Relaxed structures: Bi(0001) on BaO-ended BaZrO3(001) (cubic perovskite structure)

The metal film is strained to fit the substrate, and the learned potential PET-MAD placed it. DFT then relaxed the substrate's upper half and the film's two nearest planes, with the rest of the film rigid.

The interface (14 Ba, 42 Bi, 42 O and 14 Zr atoms), relaxed in r2SCAN+rVV10:
112
Lattice="4.1933 0 0 0 29.353 0 0 0 30.3958" pbc="T T F"
O 2.096 0 5.5
O 0 2.097 5.503
Zr 2.097 2.097 5.516
O 2.096 4.193 5.5
O 0 6.29 5.503
Zr 2.097 6.29 5.516
O 2.096 8.386 5.5
O 0 10.483 5.503
Zr 2.097 10.483 5.516
O 2.096 12.58 5.5
O 0 14.676 5.503
Zr 2.097 14.677 5.516
O 2.096 16.773 5.5
O 0 18.87 5.503
Zr 2.097 18.87 5.516
O 2.096 20.966 5.5
O 0 23.063 5.503
Zr 2.097 23.063 5.516
O 2.096 25.16 5.5
O 0 27.256 5.503
Zr 2.097 27.257 5.516
Ba 0 0 7.491
O 2.097 2.097 7.491
Ba 0 4.193 7.491
O 2.097 6.29 7.491
Ba 0 8.387 7.491
O 2.097 10.483 7.491
Ba 0 12.58 7.491
O 2.097 14.677 7.491
Ba 0 16.773 7.491
O 2.097 18.87 7.491
Ba 0 20.966 7.491
O 2.097 23.063 7.491
Ba 0 25.16 7.491
O 2.097 27.256 7.491
O 2.096 4.196 9.629
O 4.191 6.305 9.627
O 2.098 8.401 9.648
O 0.004 10.496 9.648
O 2.098 12.586 9.636
O 4.187 14.689 9.634
O 2.097 16.783 9.641
O 0.006 18.89 9.633
O 2.097 20.981 9.645
O 4.187 23.078 9.648
O 2.095 25.167 9.636
O 0.003 27.279 9.626
O 2.098 0.019 9.653
O 0 2.108 9.659
Zr 2.096 2.116 9.663
Zr 2.096 6.303 9.658
Zr 2.096 10.503 9.663
Zr 2.092 14.691 9.662
Zr 2.099 18.882 9.661
Zr 2.093 23.078 9.664
Zr 2.1 27.265 9.658
Ba 0.004 4.275 11.589
Ba 4.188 8.402 11.563
Ba 4.168 12.646 11.586
Ba 0.011 16.812 11.574
Ba 4.168 20.981 11.572
Ba 0.022 25.214 11.586
Ba 4.178 29.34 11.561
O 2.101 2.115 11.732
O 2.087 6.259 11.675
O 2.132 10.482 11.716
O 2.07 14.65 11.688
O 2.132 18.864 11.689
O 2.068 23.062 11.711
O 2.111 27.248 11.675
Bi 2.106 2.248 14.405
Bi 1.6 10.666 14.487
Bi 2.623 23.262 14.526
Bi 1.003 19.085 14.648
Bi 3.871 6.523 14.742
Bi 3.216 14.919 14.668
Bi 0.356 27.471 14.741
Bi 4.173 3.724 16.132
Bi 3.635 12.162 16.166
Bi 3.049 20.595 16.24
Bi 0.531 24.711 16.228
Bi 1.763 8.028 16.296
Bi 1.122 16.386 16.295
Bi 2.425 28.992 16.274
Bi 0.15 1.563 18.8
Bi 1.947 5.756 18.8
Bi 3.744 9.95 18.8
Bi 1.348 14.143 18.8
Bi 3.145 18.336 18.8
Bi 0.749 22.53 18.8
Bi 2.546 26.723 18.8
Bi 2.147 2.961 20.413
Bi 3.944 7.154 20.413
Bi 1.548 11.347 20.413
Bi 3.345 15.541 20.413
Bi 0.949 19.734 20.413
Bi 2.746 23.927 20.413
Bi 0.35 28.121 20.413
Bi 2.347 0.165 22.811
Bi 4.144 4.359 22.811
Bi 1.747 8.552 22.811
Bi 3.545 12.745 22.811
Bi 1.148 16.939 22.811
Bi 2.946 21.132 22.811
Bi 0.549 25.325 22.811
Bi 0.15 1.563 24.424
Bi 1.947 5.756 24.424
Bi 3.744 9.95 24.424
Bi 1.348 14.143 24.424
Bi 3.145 18.336 24.424
Bi 0.749 22.53 24.424
Bi 2.546 26.723 24.424

The substrate's slab alone (14 Ba, 42 O and 14 Zr atoms), relaxed in r2SCAN+rVV10:
70
Lattice="4.1933 0 0 0 29.353 0 0 0 30.3958" pbc="T T F"
O 2.096 0 5.5
O 0 2.097 5.503
Zr 2.097 2.097 5.516
O 2.096 4.193 5.5
O 0 6.29 5.503
Zr 2.097 6.29 5.516
O 2.096 8.386 5.5
O 0 10.483 5.503
Zr 2.097 10.483 5.516
O 2.096 12.58 5.5
O 0 14.676 5.503
Zr 2.097 14.677 5.516
O 2.096 16.773 5.5
O 0 18.87 5.503
Zr 2.097 18.87 5.516
O 2.096 20.966 5.5
O 0 23.063 5.503
Zr 2.097 23.063 5.516
O 2.096 25.16 5.5
O 0 27.256 5.503
Zr 2.097 27.257 5.516
Ba 0 0 7.491
O 2.097 2.097 7.491
Ba 0 4.193 7.491
O 2.097 6.29 7.491
Ba 0 8.387 7.491
O 2.097 10.483 7.491
Ba 0 12.58 7.491
O 2.097 14.677 7.491
Ba 0 16.773 7.491
O 2.097 18.87 7.491
Ba 0 20.966 7.491
O 2.097 23.063 7.491
Ba 0 25.16 7.491
O 2.097 27.256 7.491
O 2.094 0.002 9.647
O 4.191 2.106 9.65
O 2.095 4.195 9.646
O 0 6.296 9.644
O 4.189 10.491 9.649
O 2.091 12.581 9.645
O 0.002 14.681 9.645
O 2.098 16.773 9.646
O 4.192 18.872 9.643
O 2.095 20.967 9.646
O 0.002 23.068 9.647
O 2.101 25.16 9.646
O 4.192 27.259 9.642
Zr 2.096 2.091 9.671
Zr 2.099 6.282 9.672
O 2.093 8.388 9.651
Zr 2.097 10.478 9.672
Zr 2.101 14.668 9.672
Zr 2.095 18.862 9.673
Zr 2.097 23.057 9.672
Zr 2.094 27.248 9.672
Ba 0.007 4.153 11.547
Ba 0.024 12.537 11.549
Ba 0.014 8.349 11.551
Ba 4.189 16.73 11.553
Ba 0.004 20.93 11.553
Ba 4.172 25.119 11.55
Ba 0.006 29.322 11.551
O 2.086 2.131 11.691
O 2.089 6.313 11.698
O 2.071 10.522 11.696
O 2.097 14.707 11.698
O 2.092 18.902 11.698
O 2.109 23.097 11.696
O 2.099 27.284 11.697

The strained film alone (42 Bi atoms), relaxed in r2SCAN+rVV10:
42
Lattice="4.1933 0 0 0 29.353 0 0 0 30.3958" pbc="T T F"
Bi 2.074 2.405 14.648
Bi 3.873 6.593 14.64
Bi 1.476 10.785 14.645
Bi 3.279 14.978 14.642
Bi 0.877 19.171 14.645
Bi 2.679 23.371 14.647
Bi 0.276 27.561 14.645
Bi 1.747 8.068 16.248
Bi 3.546 12.261 16.249
Bi 1.153 16.453 16.249
Bi 2.946 20.651 16.248
Bi 4.143 3.878 16.253
Bi 0.552 24.845 16.255
Bi 2.344 29.041 16.251
Bi 0.15 1.563 18.8
Bi 1.947 5.756 18.8
Bi 3.744 9.95 18.8
Bi 1.348 14.143 18.8
Bi 3.145 18.336 18.8
Bi 0.749 22.53 18.8
Bi 2.546 26.723 18.8
Bi 2.147 2.961 20.413
Bi 3.944 7.154 20.413
Bi 1.548 11.347 20.413
Bi 3.345 15.541 20.413
Bi 0.949 19.734 20.413
Bi 2.746 23.927 20.413
Bi 0.35 28.121 20.413
Bi 2.347 0.165 22.811
Bi 4.144 4.359 22.811
Bi 1.747 8.552 22.811
Bi 3.545 12.745 22.811
Bi 1.148 16.939 22.811
Bi 2.946 21.132 22.811
Bi 0.549 25.325 22.811
Bi 0.15 1.563 24.424
Bi 1.947 5.756 24.424
Bi 3.744 9.95 24.424
Bi 1.348 14.143 24.424
Bi 3.145 18.336 24.424
Bi 0.749 22.53 24.424
Bi 2.546 26.723 24.424

The substrate's slab alone (14 Ba, 42 O and 14 Zr atoms), relaxed in r2SCAN+rVV10:
70
Lattice="4.1933 0 0 0 29.353 0 0 0 30.3958" pbc="T T F"
O 2.096 0 5.5
O 0 2.097 5.503
Zr 2.097 2.097 5.516
O 2.096 4.193 5.5
O 0 6.29 5.503
Zr 2.097 6.29 5.516
O 2.096 8.386 5.5
O 0 10.483 5.503
Zr 2.097 10.483 5.516
O 2.096 12.58 5.5
O 0 14.676 5.503
Zr 2.097 14.677 5.516
O 2.096 16.773 5.5
O 0 18.87 5.503
Zr 2.097 18.87 5.516
O 2.096 20.966 5.5
O 0 23.063 5.503
Zr 2.097 23.063 5.516
O 2.096 25.16 5.5
O 0 27.256 5.503
Zr 2.097 27.257 5.516
Ba 0 0 7.491
O 2.097 2.097 7.491
Ba 0 4.193 7.491
O 2.097 6.29 7.491
Ba 0 8.387 7.491
O 2.097 10.483 7.491
Ba 0 12.58 7.491
O 2.097 14.677 7.491
Ba 0 16.773 7.491
O 2.097 18.87 7.491
Ba 0 20.966 7.491
O 2.097 23.063 7.491
Ba 0 25.16 7.491
O 2.097 27.256 7.491
O 2.097 0 9.643
O 0 2.095 9.644
O 2.097 4.193 9.643
O 0 6.288 9.644
O 2.097 8.386 9.643
O 0 10.482 9.644
O 2.097 12.58 9.643
O 0 14.675 9.644
O 2.097 16.773 9.643
O 0 18.868 9.644
O 2.097 20.966 9.643
O 0 23.062 9.644
O 2.097 25.159 9.643
O 0 27.255 9.644
Zr 2.095 2.101 9.67
Zr 2.095 6.294 9.67
Zr 2.095 10.487 9.67
Zr 2.095 14.68 9.67
Zr 2.095 18.874 9.67
Zr 2.095 23.067 9.67
Zr 2.095 27.26 9.67
Ba 4.187 0.019 11.555
Ba 4.187 4.212 11.555
Ba 4.187 8.405 11.555
Ba 4.187 12.599 11.555
Ba 4.187 16.792 11.555
Ba 4.187 20.985 11.555
Ba 4.187 25.178 11.555
O 2.102 2.08 11.696
O 2.102 6.273 11.696
O 2.102 10.467 11.696
O 2.102 14.66 11.696
O 2.103 18.853 11.696
O 2.102 23.047 11.696
O 2.102 27.24 11.696

The strained film alone (42 Bi atoms), relaxed in r2SCAN+rVV10:
42
Lattice="4.1933 0 0 0 29.353 0 0 0 30.3958" pbc="T T F"
Bi 0.052 4.061 13.539
Bi 1.849 8.255 13.539
Bi 3.646 12.448 13.539
Bi 1.25 16.641 13.539
Bi 3.047 20.835 13.539
Bi 0.651 25.028 13.539
Bi 2.448 29.221 13.539
Bi 0.322 1.344 15.145
Bi 2.119 5.538 15.145
Bi 3.916 9.731 15.145
Bi 1.52 13.924 15.145
Bi 3.317 18.117 15.145
Bi 0.921 22.311 15.145
Bi 2.718 26.504 15.145
Bi 2.422 3.314 17.755
Bi 0.025 7.507 17.755
Bi 1.822 11.7 17.755
Bi 3.62 15.894 17.755
Bi 1.223 20.087 17.755
Bi 3.021 24.28 17.755
Bi 0.624 28.473 17.755
Bi 2.621 0.518 19.367
Bi 0.225 4.711 19.367
Bi 2.022 8.905 19.367
Bi 3.819 13.098 19.367
Bi 1.423 17.291 19.367
Bi 3.22 21.485 19.367
Bi 0.824 25.678 19.367
Bi 0.425 1.916 21.766
Bi 2.222 6.109 21.766
Bi 4.019 10.302 21.766
Bi 1.623 14.496 21.766
Bi 3.42 18.689 21.766
Bi 1.024 22.882 21.766
Bi 2.821 27.076 21.766
Bi 2.422 3.314 23.379
Bi 0.025 7.507 23.379
Bi 1.822 11.7 23.379
Bi 3.62 15.894 23.379
Bi 1.223 20.087 23.379
Bi 3.021 24.28 23.379
Bi 0.624 28.473 23.379
